Relaxed point defects in Ca2Fe2Ge2N (C2/m)

Each is one defect in a periodic cell, named by the atoms that it adds and removes. Nearby atoms may have rearranged, and its site needn't be the most stable one. Unless it was free, the lattice is the bulk crystal's, which may come from another functional.

One N vacancy (Ca16Fe16Ge16N7), relaxed in r2SCAN:
55
Lattice="-6.4772 -3.9794 -5.5113 4.4155 7.8962 -5.4361 4.4455 -7.9648 -5.5126" pbc="T T T"
Ca 1.757 -1.99 -14.854
Ge 0.975 -4.032 -12.631
Ge 0.968 -0.071 -12.632
Ca 4.004 -4.014 -12.533
Fe 1.659 -6.021 -11.435
Fe 1.656 -2.041 -11.41
Fe 6.747 -0.12 -11.413
Fe 1.632 1.921 -11.4
N 3.415 -2.026 -10.964
N -2.049 -0.037 -10.955
Fe -0.282 -7.964 -10.562
Fe -0.292 -4.002 -10.522
Fe 5.187 -1.994 -10.526
Fe -0.279 -0.032 -10.512
Ca -2.638 -6.008 -9.457
Ca 2.822 -4.018 -9.422
Ca -2.638 -2.035 -9.431
Ca 2.829 -0.058 -9.4
Ca -2.667 1.873 -9.366
Ca 2.84 3.893 -9.365
Ge 0.376 -9.912 -9.309
Ge 0.408 -5.979 -9.329
Ge 5.852 -4.007 -9.3
Ge 0.399 -2.018 -9.298
Ge 0.388 1.955 -9.254
Ge 5.879 -0.032 -9.194
Ge -3.495 -4.016 -7.266
Ge 1.995 -6.003 -7.206
Ge 1.985 -2.03 -7.162
Ge -3.468 -0.041 -7.16
Ge 2.008 5.864 -7.151
Ca -0.456 -7.941 -7.095
Ca 5.051 -5.921 -7.094
Ca -0.446 -3.991 -7.06
Ge 1.976 1.931 -7.131
Ca 5.021 -2.013 -7.029
Ca -0.439 -0.03 -7.038
Ca 5.022 1.96 -7.003
Fe 2.663 -4.016 -5.948
Fe -2.803 -2.054 -5.934
Fe 2.676 -0.046 -5.938
Fe 2.666 3.916 -5.898
N -1.016 -5.972 -5.512
N 4.433 -4.011 -5.505
N -1.031 -2.022 -5.496
N 4.43 -0.034 -5.474
N -1.031 1.958 -5.474
Fe 0.752 -5.969 -5.06
Fe 0.728 -2.007 -5.05
Fe -4.363 -3.928 -5.047
Fe 0.725 1.972 -5.025
Ca -1.62 -0.034 -3.927
Ge 1.416 -3.978 -3.828
Ge 1.409 -0.016 -3.829
Ca 0.627 -2.058 -1.606
